Relaxed structures from a DFT study of one Sn atom on free-standing monolayer 1H-MoS2 with a vacancy of one Mo and all its six S neighbours

They can include metastable forms and reference structures, such as a clean host or a free molecule. Learned potentials proposed many of the starting structures, and made any amorphous part.

A slab (Mo26S48Sn), relaxed in r2SCAN+rVV10:
75
Lattice="14.2758 8.2421 0 -14.2758 8.2421 0 0 0 17" pbc="T T F"
S -3.014 1.74 6.946
S 3.013 1.74 6.946
S -0.001 13.005 6.947
S -1.547 4.443 6.954
S 1.545 4.442 6.954
S -4.744 4.547 6.953
S 4.742 4.547 6.953
S -7.961 4.596 6.953
S 7.959 4.596 6.953
S -6.374 7.334 6.954
S -3.165 7.299 6.954
S -0.001 7.293 6.953
S 3.163 7.298 6.954
S 6.372 7.334 6.954
S -9.657 7.36 6.954
S 9.655 7.36 6.954
S -7.967 10.077 6.953
S -4.739 10.095 6.954
S -1.567 10.104 6.953
S 1.565 10.103 6.953
S 4.737 10.095 6.954
S 7.966 10.077 6.953
S -3.075 12.925 6.954
S 3.073 12.925 6.954
Sn -0.002 0.001 8.5
Mo -1.442 2.63 8.5
Mo 1.44 2.63 8.5
Mo -4.7 2.713 8.5
Mo 4.698 2.713 8.5
Mo -3.15 5.439 8.5
Mo -0.001 5.424 8.5
Mo 3.148 5.439 8.5
Mo -9.579 5.53 8.5
Mo -6.353 5.49 8.5
Mo 6.351 5.49 8.5
Mo 9.578 5.531 8.5
Mo -11.28 8.176 8.5
Mo -7.992 8.25 8.5
Mo -4.76 8.242 8.5
Mo -1.579 8.239 8.5
Mo 1.577 8.239 8.5
Mo 4.758 8.242 8.5
Mo 7.99 8.25 8.5
Mo 11.277 8.176 8.5
Mo -6.347 10.998 8.5
Mo -3.137 11.038 8.5
Mo 3.135 11.038 8.5
Mo 6.345 10.998 8.5
Mo -0.001 11.059 8.5
Mo -1.558 13.922 8.5
Mo 1.556 13.922 8.5
S -1.547 4.443 10.046
S 1.545 4.442 10.046
S -4.744 4.547 10.047
S 4.742 4.547 10.047
S -7.961 4.596 10.047
S 7.959 4.596 10.047
S -6.374 7.334 10.046
S -3.165 7.299 10.046
S -0.001 7.293 10.047
S 3.163 7.298 10.046
S 6.372 7.334 10.046
S -9.657 7.36 10.046
S 9.655 7.36 10.046
S -7.968 10.077 10.047
S -4.739 10.095 10.046
S -1.567 10.104 10.047
S 1.565 10.103 10.046
S 4.737 10.095 10.046
S 7.966 10.077 10.047
S -3.075 12.925 10.046
S 3.073 12.924 10.046
S -3.014 1.74 10.054
S 3.013 1.74 10.053
S -0.001 13.005 10.054
